Relaxed surfaces of HgSnBi2 (I-42d)

Miller indices refer to the conventional cell with roughly a = 6.7 Å, c = 13.4 Å. A slab's termination, or an adsorbate's site, needn't be the most stable one. Unless it was free, the lattice is the bulk crystal's, which may come from another functional.

A (101) slab (8 Bi, 4 Hg and 4 Sn atoms), relaxed in RPBE with the first 11 atoms held:
16
Lattice="6.9946 0 0 -3.4973 7.6916 0 0 0 26.1407" pbc="T T F"
Bi 1.501 3.88 6.653
Hg 3.527 1.883 7.032
Sn 3.76 5.845 7.261
Bi 5.521 0.365 8.472
Sn 0 2.921 9.095
Bi -1.749 5.244 9.878
Hg 0 7.562 10.652
Bi 1.754 2.191 11.431
Hg 3.497 4.511 12.21
Bi 1.749 6.829 12.984
Sn 0 1.46 13.767
Bi 5.261 3.741 14.653
Sn 0.078 6.118 15.365
Bi 1.363 0.393 16.242
Hg 2.718 3.27 16.69
Bi 2.331 6.166 17.391

A (101) slab with H added as an adsorbate (8 Bi, 1 H, 4 Hg and 4 Sn atoms), relaxed in RPBE with the first 11 atoms held:
17
Lattice="6.9946 0 0 -3.4973 7.6916 0 0 0 26.1407" pbc="T T F"
Bi 2.315 6.192 6.274
Hg 2.788 3.326 7.035
Bi 1.352 0.436 7.384
Sn 0.048 6.153 8.286
Bi 5.241 3.781 9.095
Sn 0 1.46 9.874
Bi 1.749 6.829 10.657
Hg 3.497 4.511 11.431
Bi 1.754 2.191 12.21
Hg 0 7.562 12.988
Bi -1.749 5.244 13.763
Sn 0.084 2.999 14.587
Bi 5.451 0.541 15.215
Sn 3.492 5.814 16.126
Hg 3.527 1.926 16.842
Bi 1.434 3.888 17.143
H -2.544 6.21 17.554

A (101) slab with H added as an adsorbate (8 Bi, 1 H, 4 Hg and 4 Sn atoms), relaxed in RPBE with the first 11 atoms held:
17
Lattice="6.9946 0 0 -3.4973 7.6916 0 0 0 26.1407" pbc="T T F"
Bi 1.501 3.88 6.653
Hg 3.527 1.883 7.032
Sn 3.76 5.845 7.261
Bi 5.521 0.365 8.472
Sn 0 2.921 9.095
Bi -1.749 5.244 9.878
Hg 0 7.562 10.652
Bi 1.754 2.191 11.431
Hg 3.497 4.511 12.21
Bi 1.749 6.829 12.984
Sn 0 1.46 13.767
Bi 5.191 3.733 14.609
Sn -0.035 6.095 15.277
Bi 1.468 0.466 16.185
Hg 2.587 3.133 16.569
Bi 1.819 5.748 17.611
H 0.511 4.923 18.592

A (101) slab (8 Bi, 4 Hg and 4 Sn atoms), relaxed in RPBE with the first 11 atoms held:
16
Lattice="6.9946 0 0 -3.4973 7.6916 0 0 0 26.1407" pbc="T T F"
Bi 2.315 6.192 6.274
Hg 2.788 3.326 7.035
Bi 1.352 0.436 7.384
Sn 0.048 6.153 8.286
Bi 5.241 3.781 9.095
Sn 0 1.46 9.874
Bi 1.749 6.829 10.657
Hg 3.497 4.511 11.431
Bi 1.754 2.191 12.21
Hg 0 7.562 12.988
Bi -1.749 5.244 13.763
Sn 0.043 2.961 14.528
Bi 5.539 0.408 15.149
Sn 3.775 5.89 16.375
Hg 3.55 1.924 16.6
Bi 1.519 3.92 16.982
